Relaxed point defects in Hf3O3N2 (Cmcm)

Each is one defect in a periodic cell, named by the atoms that it adds and removes. Nearby atoms may have rearranged, and its site needn't be the most stable one. Unless it was free, the lattice is the bulk crystal's, which may come from another functional.

Ge in place of one N atom (GeHf30N19O30, charge -1), loosely relaxed in r2SCAN:
80
Lattice="0 -10.5097 0 0 0 10.5352 -10.0787 -5.2548 0" pbc="T T T"
Hf -4.015 -12.062 0.6
Hf -6.061 -6.804 0.598
Hf 0 -1.572 0.581
Hf -8.056 -12.066 0.676
Hf -2.022 -6.808 0.673
N -6.06 -12.617 0.815
N -8.066 -7.411 0.815
N -4.019 -7.366 0.81
N -2.01 -2.16 0.814
O -10.077 -15.377 1.145
O -7.824 -10.053 1.132
O -2.282 -4.801 1.131
O -4.063 -10.091 1.177
O -6.004 -4.834 1.177
O -8.033 -13.412 2.501
Hf 0 -8.565 2.5
O -2.042 -8.142 2.501
Hf -8.096 -8.603 2.639
Hf -4.055 -8.567 2.597
O -6.062 -7.859 2.598
O -10.077 -7.791 2.61
Hf -1.978 -3.365 2.637
Hf -6.025 -3.312 2.599
O -4.008 -2.61 2.597
Ge -10.061 -11.091 2.754
O -10.076 -15.301 4.003
O -4.024 -10.085 4.029
O -6.04 -4.828 4.031
O -7.525 -9.982 4.146
O -2.532 -4.739 4.143
N -0.004 -7.272 4.342
N -6.05 -12.637 4.368
N -8.062 -7.371 4.417
N -4.027 -7.386 4.371
N -2.013 -2.123 4.416
Hf -4.033 -12.05 4.62
Hf -8.021 -11.943 4.594
Hf -6.04 -6.79 4.624
Hf -2.057 -6.7 4.603
Hf 0.001 -1.53 4.64
Hf -10.075 -14.243 5.77
Hf -3.998 -8.998 5.828
Hf -6.079 -3.739 5.828
Hf -7.996 -8.975 5.876
Hf -2.079 -3.723 5.875
N -8.077 -13.641 6.047
N -2 -8.387 6.05
N -10.077 -8.431 6.065
N -5.995 -8.383 6.11
N -4.079 -3.131 6.107
O -8.137 -10.963 6.457
O -4.038 -10.961 6.455
O -6.043 -5.704 6.458
O -1.95 -5.711 6.463
O -0.004 -0.446 6.452
O -6.089 -13.135 7.895
Hf -8.096 -12.521 7.887
Hf -4.061 -12.505 7.884
O 0.001 -7.957 7.874
O -8.039 -7.888 7.873
O -3.989 -7.882 7.901
Hf -10.077 -7.309 7.862
Hf -6.012 -7.25 7.887
Hf -1.977 -7.268 7.889
O -2.039 -2.636 7.873
O -8.137 -11.007 9.322
O -4.004 -10.971 9.299
O -1.934 -5.753 9.322
O -6.077 -5.715 9.299
O -0.008 -0.528 9.275
N -8.101 -13.675 9.71
N -6.019 -8.419 9.664
N -1.974 -8.417 9.715
N -4.06 -3.162 9.66
N 0 -3.219 9.657
Hf -10.076 -14.338 9.843
Hf -8.034 -9.024 9.895
Hf -4.005 -9.002 9.907
Hf -2.05 -3.77 9.898
Hf -6.071 -3.747 9.91

Ge in place of one N atom (GeHf30N19O30, charge +1), loosely relaxed in r2SCAN:
80
Lattice="0 -10.5097 0 0 0 10.5352 -10.0787 -5.2548 0" pbc="T T T"
Hf -8.014 -12.117 0.577
Hf -4.009 -12.074 0.589
Hf -2.075 -6.857 0.567
Hf -6.069 -6.815 0.583
Hf -0.002 -1.489 0.578
N -6.045 -12.637 0.804
N -8.081 -7.404 0.794
N -4.037 -7.383 0.8
N -1.997 -2.157 0.795
O -8.193 -10.113 1.208
O -4.032 -10.094 1.188
O -0.003 -10.026 1.168
O -1.878 -4.865 1.201
O -6.035 -4.839 1.19
Ge -10.045 -10.611 2.238
O -1.995 -7.89 2.548
O -8.074 -13.166 2.555
Hf -4.055 -8.545 2.611
Hf 0 -8.481 2.595
Hf -8.16 -8.443 2.643
O -6.067 -7.913 2.604
Hf -6.021 -3.292 2.614
Hf -1.91 -3.207 2.641
O -4.004 -2.655 2.601
O 0.001 -2.227 2.635
O -10.076 -15.253 4.022
O -8.004 -10.072 4.028
O -4.024 -10.092 4.022
O -6.04 -4.837 4.027
O -2.084 -4.818 4.033
N -6.046 -12.653 4.396
N -8.066 -7.36 4.437
N -4.027 -7.401 4.396
N -2.008 -2.111 4.436
N -10.077 -12.596 4.462
Hf -4.033 -12.063 4.64
Hf -6.038 -6.808 4.643
Hf -8.04 -12.048 4.676
Hf -2.034 -6.79 4.676
Hf -0.001 -1.466 4.661
Hf -4.033 -9.043 5.843
Hf -6.042 -3.785 5.845
Hf -8.058 -9.019 5.851
Hf 0.001 -8.989 5.864
Hf -2.02 -3.763 5.85
N -8.051 -13.689 6.09
N -10.077 -8.426 6.071
N -6.041 -8.446 6.08
N -2.026 -8.434 6.089
N -4.036 -3.19 6.082
O -8.052 -10.991 6.477
O -4.043 -11.007 6.462
O -6.035 -5.751 6.464
O -2.026 -5.738 6.476
O -0.001 -0.451 6.485
O -6.05 -13.192 7.899
Hf -4.036 -12.56 7.88
Hf -8.05 -12.545 7.886
O -8.059 -7.944 7.886
O -4.028 -7.942 7.897
O 0 -7.92 7.885
Hf -10.078 -7.305 7.863
Hf -6.037 -7.306 7.878
Hf -2.024 -7.292 7.884
O -2.019 -2.687 7.886
O -8.052 -11.012 9.321
O -4.01 -11.015 9.297
O -6.073 -5.759 9.295
O -2.044 -5.755 9.313
O -0.007 -0.496 9.272
N -8.081 -13.704 9.696
N -6.05 -8.461 9.685
N -10.078 -8.447 9.661
N -1.997 -8.446 9.697
N -4.029 -3.206 9.686
Hf 0.001 -9.067 9.832
Hf -4.044 -9.054 9.898
Hf -8.08 -9.024 9.878
Hf -6.035 -3.796 9.9
Hf -1.999 -3.77 9.879

Ge in place of one N atom (GeHf30N19O30, charge +3), loosely relaxed in r2SCAN:
80
Lattice="0 -10.5097 0 0 0 10.5352 -10.0787 -5.2548 0" pbc="T T T"
Hf -7.88 -12.074 0.558
Hf -3.983 -12.047 0.589
Hf -6.101 -6.793 0.585
Hf -2.206 -6.817 0.559
Hf -0.004 -1.516 0.598
N -5.999 -12.616 0.812
N -8.086 -7.409 0.812
N -4.086 -7.36 0.81
N -1.998 -2.154 0.811
O -0.003 -9.938 1.104
O -8.306 -10.114 1.206
O -4.049 -10.073 1.185
O -1.79 -4.858 1.202
O -6.033 -4.82 1.186
Ge -0.001 -5.466 2.105
O -8.099 -13.176 2.502
O -1.985 -7.903 2.508
Hf -4.057 -8.553 2.629
O -6.064 -7.908 2.621
Hf -6.035 -3.298 2.63
O -4.019 -2.649 2.614
O -0.004 -2.375 2.63
Hf -0.003 -8.586 2.705
Hf -8.095 -8.459 2.675
Hf -1.995 -3.212 2.671
O -7.969 -10.071 4.034
O -4.024 -10.087 4.03
O -0.002 -10.054 4.039
O -6.054 -4.832 4.032
O -2.128 -4.816 4.035
N -6.069 -12.652 4.4
N -8.061 -7.366 4.443
N -4.018 -7.398 4.401
N -0.001 -7.358 4.408
N -2.026 -2.114 4.44
Hf -4.056 -12.055 4.652
Hf -8.043 -12.038 4.687
Hf -6.029 -6.8 4.654
Hf -2.044 -6.784 4.678
Hf -0.006 -1.53 4.672
Hf -8.041 -9.02 5.859
Hf -4.028 -9.046 5.856
Hf -0.004 -9.013 5.888
Hf -6.056 -3.792 5.855
Hf -2.047 -3.766 5.859
N -8.069 -13.681 6.1
N -6.03 -8.44 6.091
N -2.016 -8.425 6.098
N -4.057 -3.185 6.092
N -0.004 -3.194 6.066
O -8.079 -10.993 6.482
O -4.061 -11.005 6.471
O -6.029 -5.751 6.472
O -2.009 -5.738 6.48
O -0.007 -0.468 6.481
Hf -0.003 -2.075 7.841
O -6.075 -13.207 7.926
Hf -4.05 -12.553 7.881
Hf -8.052 -12.524 7.883
O -8.058 -7.954 7.89
O -4.009 -7.954 7.925
O -0.004 -7.938 7.882
Hf -6.033 -7.3 7.879
Hf -2.03 -7.267 7.88
O -2.029 -2.7 7.89
O -0.007 -0.513 9.242
O -7.945 -10.983 9.316
O -3.976 -10.998 9.294
O -6.113 -5.744 9.295
O -2.15 -5.726 9.313
Hf -0.004 -9.15 9.741
N -6.049 -8.452 9.695
N -4.037 -3.194 9.697
N -0.003 -3.158 9.678
N -8.136 -13.646 9.772
N -1.947 -8.39 9.774
Hf -4.064 -9.052 9.894
Hf -8.078 -9 9.864
Hf -6.017 -3.799 9.896
Hf -2.007 -3.743 9.862

Ge in place of one N atom (GeHf30N19O30, atomic moments summing to 0.6 μB), loosely relaxed in r2SCAN:
80
Lattice="0 -10.5097 0 0 0 10.5352 -10.0787 -5.2548 0" pbc="T T T"
Hf -4.01 -12.047 0.599
Hf -6.064 -6.789 0.594
Hf 0 -1.588 0.577
Hf -7.998 -12.032 0.694
Hf -2.079 -6.779 0.69
N -6.047 -12.605 0.823
N -8.065 -7.395 0.814
N -4.03 -7.355 0.817
N -2.011 -2.147 0.816
O -10.077 -15.349 1.104
O -7.763 -10.03 1.133
O -2.33 -4.782 1.13
O -4.073 -10.08 1.173
O -5.997 -4.823 1.171
O -8.047 -13.443 2.472
O -2.031 -8.172 2.474
Hf -0.001 -8.661 2.555
Hf -8.071 -8.582 2.634
Hf -4.055 -8.572 2.602
O -10.075 -7.812 2.61
O -6.058 -7.847 2.604
Hf -6.025 -3.318 2.604
Hf -1.999 -3.347 2.636
O -4.012 -2.603 2.602
Ge -10.063 -11.137 2.679
O -10.077 -15.324 4.02
O -4.028 -10.084 4.03
O -6.038 -4.827 4.034
O -7.58 -9.987 4.137
O -2.493 -4.742 4.137
N -0.003 -7.298 4.295
N -6.065 -12.636 4.367
N -8.055 -7.369 4.421
N -4.013 -7.386 4.37
N -2.019 -2.122 4.419
Hf -8.026 -11.951 4.599
Hf -4.041 -12.048 4.621
Hf -6.031 -6.788 4.626
Hf -2.052 -6.704 4.607
Hf 0.001 -1.561 4.652
Hf -10.076 -14.262 5.801
Hf -3.993 -9.001 5.832
Hf -6.084 -3.742 5.833
Hf -7.989 -8.977 5.876
Hf -2.087 -3.725 5.876
N -8.088 -13.637 6.053
N -10.077 -8.445 6.062
N -5.988 -8.386 6.108
N -1.99 -8.383 6.056
N -4.087 -3.132 6.106
O -8.137 -10.966 6.46
O -4.04 -10.961 6.455
O -6.041 -5.704 6.459
O -1.945 -5.713 6.464
O -0.002 -0.459 6.458
O -6.1 -13.137 7.905
Hf -8.094 -12.506 7.892
Hf -4.064 -12.501 7.882
O 0.001 -7.971 7.873
O -8.036 -7.895 7.876
O -3.978 -7.885 7.91
Hf -10.077 -7.328 7.856
Hf -1.98 -7.254 7.893
Hf -6.01 -7.248 7.884
O -2.043 -2.643 7.875
O -0.004 -0.529 9.249
O -8.134 -10.995 9.33
O -3.989 -10.961 9.295
O -6.09 -5.705 9.295
O -1.945 -5.742 9.329
N -8.123 -13.645 9.747
N -6.011 -8.409 9.666
N -1.953 -8.391 9.749
N -4.068 -3.152 9.664
N 0 -3.208 9.669
Hf -10.076 -14.375 9.787
Hf -8.02 -9.013 9.893
Hf -4.007 -9 9.904
Hf -2.06 -3.759 9.894
Hf -6.07 -3.744 9.907

Ge in place of one N atom (GeHf30N19O30, charge +2, atomic moments summing to 0.6 μB), loosely relaxed in r2SCAN:
80
Lattice="0 -10.5097 0 0 0 10.5352 -10.0787 -5.2548 0" pbc="T T T"
Hf -7.942 -12.104 0.569
Hf -3.991 -12.063 0.588
Hf -10.077 -6.759 0.589
Hf -6.082 -6.807 0.583
Hf -2.136 -6.847 0.566
N -6.021 -12.626 0.806
N -8.079 -7.409 0.801
N -4.056 -7.373 0.803
N -1.993 -2.156 0.803
O -10.076 -15.245 1.139
O -8.226 -10.116 1.207
O -4.039 -10.087 1.184
O -1.859 -4.865 1.201
O -6.03 -4.832 1.185
Ge -10.066 -10.641 2.183
O -8.084 -13.173 2.526
O -1.987 -7.909 2.524
Hf -4.056 -8.553 2.618
O -6.065 -7.914 2.61
O -10.074 -7.53 2.633
Hf -6.02 -3.298 2.619
O -4.003 -2.657 2.605
Hf -10.077 -13.791 2.657
Hf -8.132 -8.453 2.656
Hf -1.939 -3.211 2.655
O -10.073 -15.276 4.031
O -7.988 -10.074 4.031
O -4.023 -10.092 4.025
O -6.041 -4.837 4.026
O -2.099 -4.821 4.035
N -6.052 -12.656 4.394
N -10.075 -12.598 4.432
N -8.061 -7.365 4.44
N -4.021 -7.402 4.395
N -2.011 -2.114 4.438
Hf -4.038 -12.062 4.644
Hf -6.032 -6.806 4.646
Hf -8.034 -12.044 4.682
Hf -10.077 -6.751 4.668
Hf -2.04 -6.789 4.68
Hf -4.027 -9.047 5.847
Hf -6.044 -3.792 5.848
Hf -10.076 -14.255 5.878
Hf -8.048 -9.02 5.854
Hf -2.028 -3.765 5.854
N -8.055 -13.686 6.092
N -10.076 -8.436 6.069
N -6.031 -8.445 6.083
N -2.017 -8.432 6.091
N -4.042 -3.19 6.084
O -8.056 -10.993 6.479
O -4.046 -11.009 6.464
O -6.03 -5.754 6.466
O -2.02 -5.74 6.478
O 0 -0.457 6.484
O -10.076 -13.187 7.884
O -6.057 -13.202 7.908
Hf -4.037 -12.56 7.878
Hf -8.045 -12.538 7.883
O -8.055 -7.952 7.888
O -4.017 -7.95 7.908
Hf -10.076 -7.318 7.854
Hf -6.033 -7.306 7.877
Hf -2.024 -7.284 7.882
O -2.02 -2.695 7.887
O -8.003 -11.002 9.318
O -3.991 -11.01 9.294
O -6.085 -5.754 9.293
O -2.074 -5.748 9.312
O -0.001 -0.501 9.258
N -8.097 -13.683 9.727
N -6.046 -8.459 9.689
N -10.077 -8.431 9.671
N -1.977 -8.427 9.727
N -4.029 -3.204 9.691
Hf -10.076 -14.363 9.791
Hf -4.051 -9.057 9.892
Hf -8.075 -9.016 9.871
Hf -6.023 -3.801 9.895
Hf -2 -3.763 9.873
